Relaxed structures from a DFT study of Ir on In's site in In2O3 (Ia-3)

They can include metastable forms and reference structures, such as a clean host or a free molecule. Learned potentials proposed many of the starting structures, and made any amorphous part.

A periodic cell (In63IrO96), relaxed in DD-r2SCAN (23.2% exact exchange):
160
Lattice="-10.079 0 10.079 -10.079 0 -10.079 0 -10.079 -10.079" pbc="T T T"
In -10.435 -10.065 -17.654
O -8.892 -8.982 -16.675
O -11.673 -8.85 -16.298
In -10.094 -7.576 -15.473
In -7.562 -9.741 -15.117
O -13.55 -8.887 -14.014
O -8.979 -8.525 -13.931
O -11.177 -6.596 -13.93
O -6.231 -8.973 -13.561
In -12.596 -7.556 -12.6
In -7.56 -7.559 -12.598
In -10.418 -5.038 -12.601
O -11.267 -8.972 -11.634
O -8.889 -6.145 -11.635
O -14.011 -8.521 -11.271
O -3.943 -8.522 -11.266
O -6.14 -6.593 -11.265
O -11.185 -3.482 -11.269
O -8.518 -8.89 -11.181
O -11.636 -6.228 -11.186
In -10.078 -7.559 -10.42
In -12.598 -9.739 -10.079
In -2.537 -9.724 -10.064
In -7.557 -5.378 -10.08
In -12.599 -4.698 -10.08
In -15.12 -7.561 -9.738
In -5.026 -7.543 -9.723
In -10.078 -2.517 -9.74
O -16.675 -8.891 -8.971
O -6.575 -8.889 -8.972
O -13.563 -6.23 -8.974
O -8.523 -3.849 -8.973
O -11.637 -1.188 -8.981
O -11.184 -8.523 -8.888
O -8.972 -6.596 -8.89
O -3.447 -6.268 -8.898
O -14.012 -3.484 -8.891
O -1.181 -8.486 -8.849
O -13.929 -8.974 -8.522
O -3.811 -8.899 -8.485
O -16.312 -6.148 -8.52
O -6.228 -6.137 -8.522
O -11.268 -3.932 -8.522
O -8.893 -1.1 -8.525
In -5.359 -10.055 -7.554
In -17.641 -7.563 -7.555
In -12.599 -7.559 -7.559
In -7.558 -7.556 -7.562
Ir -2.521 -7.559 -7.559
In -14.779 -5.039 -7.56
In -9.738 -5.038 -7.559
In -12.596 -2.518 -7.562
In -7.56 -2.52 -7.559
In -4.685 -5.054 -7.542
O -8.887 -8.971 -6.597
O -1.23 -6.219 -6.632
O -11.27 -6.144 -6.595
O -16.311 -3.933 -6.597
O -6.227 -3.939 -6.593
O -13.928 -1.104 -6.608
O -3.86 -6.632 -6.268
O -16.227 -8.522 -6.227
O -6.144 -8.51 -6.231
O -14.015 -6.596 -6.229
O -8.977 -3.478 -6.228
O -11.186 -1.535 -6.229
O -11.636 -8.889 -6.144
O -18.623 -6.229 -6.146
O -8.524 -6.227 -6.146
O -3.483 -3.852 -6.136
O -13.561 -3.847 -6.147
O -6.597 -1.191 -6.145
In -10.079 -7.558 -5.379
In -15.119 -2.516 -5.383
In -5.042 -2.522 -5.377
In -2.504 -5.395 -5.053
In -12.604 -0.319 -5.063
In -7.556 -9.735 -5.039
In -12.601 -5.38 -5.038
In -17.645 -4.7 -5.043
In -7.562 -4.699 -5.037
In -15.12 -7.559 -4.697
In -5.016 -7.564 -4.72
In -10.084 -2.513 -4.699
O -13.562 -8.891 -3.931
O -16.68 -6.229 -3.937
O -6.589 -6.234 -3.943
O -1.554 -3.853 -3.939
O -11.638 -3.848 -3.933
O -16.224 -3.483 -3.853
O -14.01 -1.551 -3.857
O -8.523 -1.192 -3.93
O -8.974 -8.521 -3.847
O -11.188 -6.598 -3.847
O -6.149 -3.483 -3.847
O -3.935 -1.557 -3.848
O -6.222 -8.97 -3.488
O -13.932 -6.147 -3.483
O -3.85 -6.146 -3.504
O -18.967 -3.931 -3.482
O -8.894 -3.935 -3.482
O -11.274 -1.096 -3.49
In -9.74 -10.075 -2.513
In -12.603 -7.563 -2.517
In -7.56 -7.559 -2.519
In -15.46 -5.038 -2.521
In -10.424 -5.039 -2.516
In -5.38 -5.043 -2.526
In -17.635 -2.516 -2.523
In -12.599 -2.52 -2.519
In -7.563 -2.523 -2.516
In -2.52 -2.52 -2.519
In -14.775 0 -2.523
In -9.739 -0.001 -2.517
In -4.702 -0.001 -2.517
O -8.898 -6.149 -1.551
O -3.851 -3.937 -1.56
O -16.305 -1.104 -1.556
O -6.232 -1.108 -1.556
O -11.269 -8.972 -1.535
O -13.925 -3.944 -1.548
O -6.146 -6.598 -1.191
O -11.189 -3.488 -1.181
O -19.05 -1.557 -1.191
O -8.975 -1.557 -1.185
O -8.531 -8.885 -1.095
O -11.649 -6.231 -1.103
O -6.597 -3.854 -1.104
O -16.676 -3.847 -1.108
O -13.561 -1.192 -1.106
O -3.486 -1.187 -1.1
In -10.104 -7.555 -0.318
In -15.115 -2.526 -0.339
In -5.042 -2.522 -0.34
In -7.564 -5.384 0
In -12.595 -4.72 0.025
In -17.637 -0.341 -0.001
In -7.553 -0.34 0.005
In -10.08 -2.523 0.345
O -8.528 -3.858 1.11
O -11.638 -1.192 1.109
O -8.976 -6.609 1.192
O -14.013 -3.504 1.191
O -16.222 -1.561 1.19
O -6.136 -1.549 1.195
O -11.271 -3.936 1.57
O -8.888 -1.106 1.559
In -9.761 -5.063 2.516
In -12.603 -2.521 2.524
In -7.56 -2.52 2.52
In -15.461 -0.001 2.52
In -10.42 0 2.522
O -13.931 -1.107 3.484
O -8.984 -3.491 3.846
O -11.187 -1.555 3.852
O -6.591 -1.181 3.931
In -12.6 -0.341 5.041
In -10.078 -2.518 5.381
O -8.523 -1.186 6.145
O -11.269 -1.102 6.601

A periodic cell (In63IrO96, charge +2, net moment 2 μB), relaxed in r2SCAN:
160
Lattice="-10.1569 0 10.1569 -10.1569 0 -10.1569 0 -10.1569 -10.1569" pbc="T T T"
O -9.059 -9.026 -16.801
O -11.927 -8.843 -16.5
In -10.134 -7.601 -15.569
In -7.626 -9.82 -15.224
O -13.64 -8.968 -14.13
O -11.272 -6.651 -14.083
O -9.048 -8.591 -14.042
O -6.278 -9.04 -13.663
In -12.692 -7.625 -12.693
In -7.619 -7.618 -12.696
In -10.492 -5.069 -12.692
O -11.349 -9.038 -11.725
O -8.96 -6.196 -11.728
O -14.117 -8.59 -11.361
O -11.275 -3.507 -11.354
O -8.573 -8.957 -11.265
O -3.966 -8.584 -11.308
O -6.189 -6.645 -11.349
O -11.723 -6.274 -11.297
In -10.148 -7.619 -10.496
In -12.694 -9.814 -10.152
In -2.549 -9.816 -10.17
In -7.611 -5.416 -10.167
In -12.698 -4.737 -10.163
In -15.236 -7.62 -9.815
In -5.104 -7.635 -9.822
In -10.142 -2.551 -9.825
O -16.813 -8.967 -9.034
O -6.601 -8.969 -9.026
O -11.267 -8.584 -8.958
O -8.993 -6.65 -8.962
O -13.666 -6.276 -9.045
O -8.576 -3.888 -9.037
O -14.113 -3.506 -8.965
O -11.715 -1.166 -9.047
O -1.242 -8.49 -8.904
O -3.31 -6.393 -8.891
O -14.042 -9.043 -8.585
O -16.444 -6.199 -8.589
O -6.178 -6.21 -8.59
O -11.346 -3.942 -8.587
O -8.951 -1.112 -8.597
O -3.795 -8.944 -8.476
In -10.499 -0.019 -7.66
In -10.5 -10.155 -7.61
In -17.785 -7.619 -7.63
In -12.697 -7.618 -7.617
In -7.609 -7.617 -7.604
Ir -2.54 -7.618 -7.617
In -14.894 -5.081 -7.624
In -9.811 -5.077 -7.616
In -4.738 -5.06 -7.574
In -12.698 -2.54 -7.625
In -7.619 -2.539 -7.617
O -1.286 -6.292 -6.758
O -16.44 -3.969 -6.652
O -14.041 -1.114 -6.664
O -8.951 -9.037 -6.645
O -11.352 -6.193 -6.649
O -6.286 -3.967 -6.637
O -16.401 -8.586 -6.272
O -6.181 -8.572 -6.271
O -14.128 -6.652 -6.276
O -3.839 -6.746 -6.33
O -9.059 -3.491 -6.279
O -11.285 -1.482 -6.271
O -11.729 -8.96 -6.189
O -18.793 -6.267 -6.208
O -8.581 -6.269 -6.2
O -13.662 -3.873 -6.201
O -3.522 -3.913 -6.187
O -6.662 -1.191 -6.197
In -10.158 -7.615 -5.42
In -15.246 -2.554 -5.424
In -5.096 -2.528 -5.409
In -7.625 -9.815 -5.067
In -12.7 -5.422 -5.082
In -2.531 -5.42 -5.064
In -17.784 -4.731 -5.08
In -7.632 -4.731 -5.067
In -12.74 -0.367 -5.074
In -15.247 -7.617 -4.738
In -5.072 -7.645 -4.725
In -10.162 -2.523 -4.736
O -16.821 -6.279 -3.97
O -6.638 -6.283 -3.976
O -11.731 -3.869 -3.971
O -1.564 -3.886 -3.966
O -8.595 -1.194 -3.956
O -13.671 -8.962 -3.937
O -9.044 -8.584 -3.873
O -11.277 -6.645 -3.873
O -16.355 -3.514 -3.883
O -6.201 -3.509 -3.88
O -14.135 -1.578 -3.88
O -3.962 -1.572 -3.88
O -3.885 -6.21 -3.552
O -6.268 -9.048 -3.505
O -14.045 -6.198 -3.509
O -19.118 -3.96 -3.512
O -8.964 -3.954 -3.512
O -11.368 -1.101 -3.519
In -10.501 -5.069 -2.551
In -9.814 -10.154 -2.529
In -12.703 -7.611 -2.541
In -7.619 -7.618 -2.539
In -15.579 -5.074 -2.55
In -5.423 -5.081 -2.548
In -17.773 -2.538 -2.543
In -12.697 -2.539 -2.539
In -7.622 -2.541 -2.534
In -2.54 -2.539 -2.539
In -14.893 -0.01 -2.526
In -9.815 -0.004 -2.528
In -4.745 -0.01 -2.543
O -8.97 -6.188 -1.572
O -14.027 -3.978 -1.558
O -3.879 -3.97 -1.583
O -16.43 -1.125 -1.565
O -6.277 -1.118 -1.566
O -11.352 -9.026 -1.525
O -6.193 -6.652 -1.204
O -11.259 -3.501 -1.197
O -19.193 -1.57 -1.198
O -9.039 -1.565 -1.194
O -8.599 -8.952 -1.101
O -11.754 -6.268 -1.104
O -16.799 -3.885 -1.121
O -6.646 -3.883 -1.119
O -13.663 -1.209 -1.106
O -3.516 -1.193 -1.111
In -10.165 -7.591 -0.352
In -15.232 -2.556 -0.341
In -5.084 -2.548 -0.344
In -7.612 -5.421 -0.01
In -12.654 -4.712 -0.003
In -17.762 -0.347 -0.01
In -7.61 -0.347 0.003
In -10.148 -2.525 0.347
O -8.588 -3.884 1.108
O -11.732 -1.205 1.124
O -9.056 -6.663 1.194
O -14.109 -3.597 1.194
O -16.335 -1.588 1.202
O -6.181 -1.559 1.207
O -11.353 -3.965 1.587
O -8.954 -1.11 1.575
In -9.809 -5.08 2.509
In -12.696 -2.539 2.548
In -7.619 -2.539 2.54
In -15.583 -0.002 2.539
In -5.428 0.001 2.571
O -14.048 -1.137 3.51
O -9.057 -3.52 3.872
O -11.281 -1.572 3.888
O -6.649 -1.195 3.972
In -12.696 -0.342 5.085
In -10.153 -2.531 5.424
O -8.591 -1.196 6.199
O -11.358 -1.109 6.662

A periodic cell (In63IrO96, charge +1, net moment 1 μB), relaxed in r2SCAN:
160
Lattice="-10.1569 0 10.1569 -10.1569 0 -10.1569 0 -10.1569 -10.1569" pbc="T T T"
O -9.009 -9.043 -16.81
O -11.837 -8.86 -16.446
In -10.159 -7.617 -15.581
In -7.626 -9.818 -15.232
O -13.647 -8.961 -14.12
O -9.048 -8.591 -14.045
O -11.262 -6.642 -14.042
O -6.281 -9.041 -13.667
In -12.69 -7.614 -12.692
In -7.619 -7.618 -12.696
In -10.492 -5.07 -12.688
O -11.351 -9.038 -11.724
O -8.956 -6.195 -11.724
O -14.116 -8.586 -11.358
O -11.275 -3.503 -11.351
O -8.579 -8.959 -11.269
O -3.975 -8.594 -11.349
O -6.189 -6.645 -11.347
O -11.724 -6.272 -11.276
In -10.151 -7.618 -10.497
In -12.693 -9.814 -10.154
In -2.571 -9.807 -10.159
In -7.611 -5.418 -10.159
In -12.697 -4.733 -10.157
In -15.236 -7.619 -9.813
In -5.078 -7.619 -9.81
In -10.149 -2.538 -9.818
O -16.807 -8.964 -9.037
O -6.621 -8.962 -9.033
O -11.268 -8.586 -8.957
O -9.017 -6.647 -8.959
O -13.667 -6.275 -9.041
O -8.582 -3.882 -9.039
O -14.115 -3.505 -8.963
O -11.719 -1.162 -9.042
O -1.254 -8.489 -8.908
O -3.4 -6.376 -8.945
O -14.039 -9.044 -8.585
O -16.441 -6.197 -8.588
O -6.228 -6.193 -8.581
O -11.35 -3.942 -8.584
O -8.959 -1.108 -8.593
O -3.836 -8.954 -8.528
In -5.415 -10.143 -7.603
In -17.781 -7.622 -7.622
In -12.697 -7.618 -7.617
In -7.613 -7.614 -7.612
Ir -2.54 -7.618 -7.617
In -14.894 -5.078 -7.621
In -9.813 -5.075 -7.617
In -4.727 -5.08 -7.595
In -12.697 -2.533 -7.622
In -7.619 -2.539 -7.617
In -10.51 0.001 -7.639
O -1.244 -6.282 -6.706
O -16.437 -3.963 -6.65
O -14.038 -1.11 -6.661
O -8.953 -9.038 -6.646
O -11.355 -6.192 -6.65
O -6.278 -3.971 -6.642
O -16.377 -8.589 -6.275
O -6.183 -8.569 -6.272
O -3.826 -6.747 -6.326
O -14.126 -6.649 -6.277
O -9.052 -3.496 -6.277
O -11.279 -1.51 -6.273
O -11.727 -8.961 -6.193
O -18.773 -6.274 -6.201
O -8.587 -6.271 -6.197
O -13.663 -3.874 -6.199
O -3.518 -3.917 -6.192
O -6.655 -1.197 -6.195
In -10.158 -7.617 -5.421
In -15.241 -2.542 -5.424
In -5.088 -2.541 -5.416
In -7.62 -9.812 -5.073
In -12.701 -5.422 -5.08
In -2.51 -5.429 -5.075
In -17.782 -4.734 -5.08
In -7.627 -4.733 -5.073
In -12.72 -0.338 -5.09
In -15.243 -7.618 -4.737
In -5.064 -7.638 -4.734
In -10.162 -2.527 -4.735
O -13.67 -8.964 -3.958
O -16.815 -6.277 -3.965
O -6.639 -6.284 -3.976
O -11.73 -3.874 -3.968
O -1.564 -3.878 -3.966
O -8.592 -1.197 -3.959
O -9.043 -8.585 -3.874
O -11.278 -6.65 -3.877
O -16.351 -3.511 -3.883
O -6.2 -3.51 -3.879
O -14.124 -1.569 -3.885
O -3.962 -1.575 -3.883
O -3.884 -6.202 -3.553
O -6.268 -9.045 -3.507
O -14.043 -6.198 -3.51
O -19.115 -3.959 -3.508
O -8.965 -3.96 -3.511
O -11.365 -1.101 -3.519
In -9.814 -10.153 -2.529
In -12.704 -7.621 -2.542
In -7.619 -7.618 -2.539
In -15.579 -5.077 -2.544
In -10.505 -5.073 -2.546
In -5.423 -5.083 -2.549
In -17.771 -2.537 -2.542
In -12.697 -2.539 -2.539
In -7.623 -2.542 -2.535
In -2.54 -2.539 -2.539
In -14.889 -0.005 -2.532
In -9.815 -0.002 -2.533
In -4.745 -0.008 -2.546
O -8.969 -6.191 -1.57
O -14.029 -3.978 -1.558
O -3.88 -3.972 -1.579
O -16.429 -1.119 -1.566
O -6.279 -1.12 -1.57
O -11.353 -9.034 -1.525
O -6.194 -6.651 -1.203
O -11.269 -3.51 -1.193
O -19.193 -1.569 -1.198
O -9.043 -1.568 -1.194
O -8.598 -8.952 -1.101
O -11.747 -6.274 -1.114
O -16.802 -3.882 -1.118
O -6.649 -3.885 -1.118
O -13.664 -1.205 -1.109
O -3.516 -1.2 -1.111
In -10.173 -7.597 -0.343
In -15.232 -2.552 -0.342
In -5.085 -2.547 -0.346
In -7.618 -5.424 -0.005
In -12.674 -4.741 0.013
In -17.767 -0.346 -0.005
In -7.612 -0.345 0.003
In -10.153 -2.537 0.347
O -8.591 -3.89 1.116
O -11.731 -1.205 1.122
O -9.054 -6.667 1.195
O -14.115 -3.569 1.195
O -16.342 -1.582 1.2
O -6.184 -1.561 1.203
O -11.356 -3.969 1.584
O -8.957 -1.115 1.573
In -9.822 -5.093 2.526
In -12.697 -2.546 2.544
In -7.619 -2.539 2.54
In -15.581 -0.004 2.539
In -10.5 -0.001 2.544
O -14.044 -1.136 3.507
O -9.053 -3.518 3.877
O -11.279 -1.574 3.886
O -6.646 -1.189 3.964
In -12.697 -0.346 5.08
In -10.152 -2.532 5.425
O -8.588 -1.194 6.198
O -11.357 -1.107 6.659

A periodic cell (In63IrO96), relaxed in r2SCAN:
160
Lattice="-10.1569 0 10.1569 -10.1569 0 -10.1569 0 -10.1569 -10.1569" pbc="T T T"
In -10.514 -10.144 -17.793
O -8.96 -9.051 -16.803
O -11.767 -8.917 -16.434
In -10.171 -7.637 -15.591
In -7.62 -9.816 -15.233
O -13.652 -8.957 -14.122
O -9.046 -8.591 -14.038
O -11.263 -6.647 -14.037
O -6.278 -9.041 -13.665
In -12.693 -7.613 -12.697
In -7.618 -7.618 -12.696
In -10.498 -5.077 -12.697
O -11.353 -9.04 -11.725
O -8.959 -6.195 -11.726
O -14.117 -8.585 -11.357
O -3.974 -8.588 -11.354
O -6.191 -6.644 -11.353
O -11.273 -3.509 -11.355
O -8.583 -8.96 -11.268
O -11.728 -6.275 -11.273
In -10.156 -7.618 -10.501
In -12.695 -9.813 -10.157
In -7.617 -5.419 -10.158
In -12.697 -4.734 -10.158
In -2.559 -9.801 -10.143
In -15.237 -7.619 -9.813
In -5.066 -7.599 -9.8
In -10.156 -2.538 -9.816
O -11.726 -1.198 -9.051
O -16.805 -8.962 -9.039
O -6.626 -8.96 -9.039
O -11.272 -8.588 -8.958
O -9.041 -6.649 -8.96
O -13.667 -6.277 -9.041
O -3.47 -6.319 -8.958
O -8.588 -3.88 -9.04
O -14.119 -3.51 -8.961
O -1.2 -8.548 -8.916
O -14.038 -9.042 -8.587
O -16.437 -6.197 -8.584
O -6.277 -6.184 -8.588
O -11.354 -3.962 -8.587
O -8.961 -1.111 -8.591
O -3.839 -8.958 -8.547
In -5.401 -10.131 -7.612
In -17.777 -7.622 -7.613
In -12.697 -7.618 -7.617
In -7.617 -7.613 -7.622
Ir -2.54 -7.618 -7.617
In -14.893 -5.078 -7.619
In -9.813 -5.077 -7.617
In -4.723 -5.091 -7.599
In -12.692 -2.538 -7.621
In -7.618 -2.539 -7.617
O -1.241 -6.277 -6.687
O -14.036 -1.113 -6.662
O -8.956 -9.038 -6.65
O -11.356 -6.193 -6.647
O -16.435 -3.962 -6.649
O -6.275 -3.967 -6.644
O -16.352 -8.587 -6.274
O -6.192 -8.573 -6.278
O -3.88 -6.688 -6.319
O -14.121 -6.648 -6.276
O -9.046 -3.504 -6.275
O -11.274 -1.547 -6.275
O -11.726 -8.959 -6.193
O -18.768 -6.276 -6.195
O -8.589 -6.274 -6.195
O -13.664 -3.878 -6.196
O -3.51 -3.88 -6.183
O -6.649 -1.199 -6.194
In -10.157 -7.616 -5.421
In -15.236 -2.535 -5.426
In -5.081 -2.541 -5.419
In -7.614 -9.809 -5.078
In -12.698 -5.422 -5.077
In -2.521 -5.435 -5.091
In -17.782 -4.735 -5.082
In -7.621 -4.734 -5.076
In -12.702 -0.321 -5.104
In -5.054 -7.622 -4.756
In -15.237 -7.618 -4.733
In -10.162 -2.532 -4.734
O -13.666 -8.961 -3.961
O -16.811 -6.275 -3.967
O -6.641 -6.281 -3.973
O -11.729 -3.879 -3.961
O -1.566 -3.882 -3.966
O -8.587 -1.201 -3.958
O -9.041 -8.585 -3.878
O -11.276 -6.65 -3.877
O -16.351 -3.508 -3.885
O -6.198 -3.508 -3.877
O -14.117 -1.564 -3.89
O -3.963 -1.57 -3.879
O -6.267 -9.037 -3.514
O -14.041 -6.196 -3.509
O -3.882 -6.195 -3.532
O -19.114 -3.959 -3.508
O -8.965 -3.964 -3.507
O -11.36 -1.105 -3.516
In -9.814 -10.153 -2.532
In -12.701 -7.622 -2.537
In -7.618 -7.618 -2.539
In -15.581 -5.076 -2.541
In -10.506 -5.078 -2.534
In -5.423 -5.083 -2.546
In -17.771 -2.535 -2.543
In -12.697 -2.539 -2.539
In -7.623 -2.543 -2.534
In -2.54 -2.539 -2.539
In -14.888 0 -2.543
In -9.813 -0.002 -2.536
In -4.738 -0.002 -2.537
O -8.97 -6.199 -1.563
O -14.034 -3.973 -1.561
O -3.882 -3.967 -1.574
O -16.429 -1.114 -1.57
O -6.28 -1.119 -1.57
O -11.355 -9.04 -1.546
O -6.196 -6.65 -1.199
O -11.277 -3.514 -1.188
O -19.195 -1.57 -1.2
O -9.043 -1.571 -1.192
O -8.596 -8.955 -1.104
O -11.742 -6.278 -1.112
O -16.806 -3.878 -1.119
O -6.65 -3.886 -1.114
O -13.664 -1.199 -1.116
O -3.513 -1.196 -1.111
In -10.183 -7.613 -0.321
In -15.232 -2.546 -0.343
In -5.081 -2.542 -0.344
In -7.623 -5.427 0
In -12.692 -4.757 0.026
In -17.773 -0.345 -0.001
In -7.611 -0.344 0.005
In -10.158 -2.543 0.349
O -8.594 -3.891 1.12
O -11.73 -1.201 1.119
O -9.045 -6.663 1.201
O -14.12 -3.532 1.198
O -16.348 -1.575 1.198
O -6.185 -1.562 1.203
O -11.358 -3.965 1.585
O -8.958 -1.117 1.572
In -9.836 -5.104 2.535
In -12.701 -2.541 2.544
In -7.618 -2.539 2.54
In -15.581 -0.001 2.54
In -10.501 0 2.542
O -14.04 -1.116 3.509
O -9.052 -3.517 3.877
O -11.275 -1.568 3.884
O -6.643 -1.188 3.959
In -12.697 -0.344 5.08
In -10.156 -2.536 5.424
O -8.587 -1.193 6.194
O -11.355 -1.111 6.654
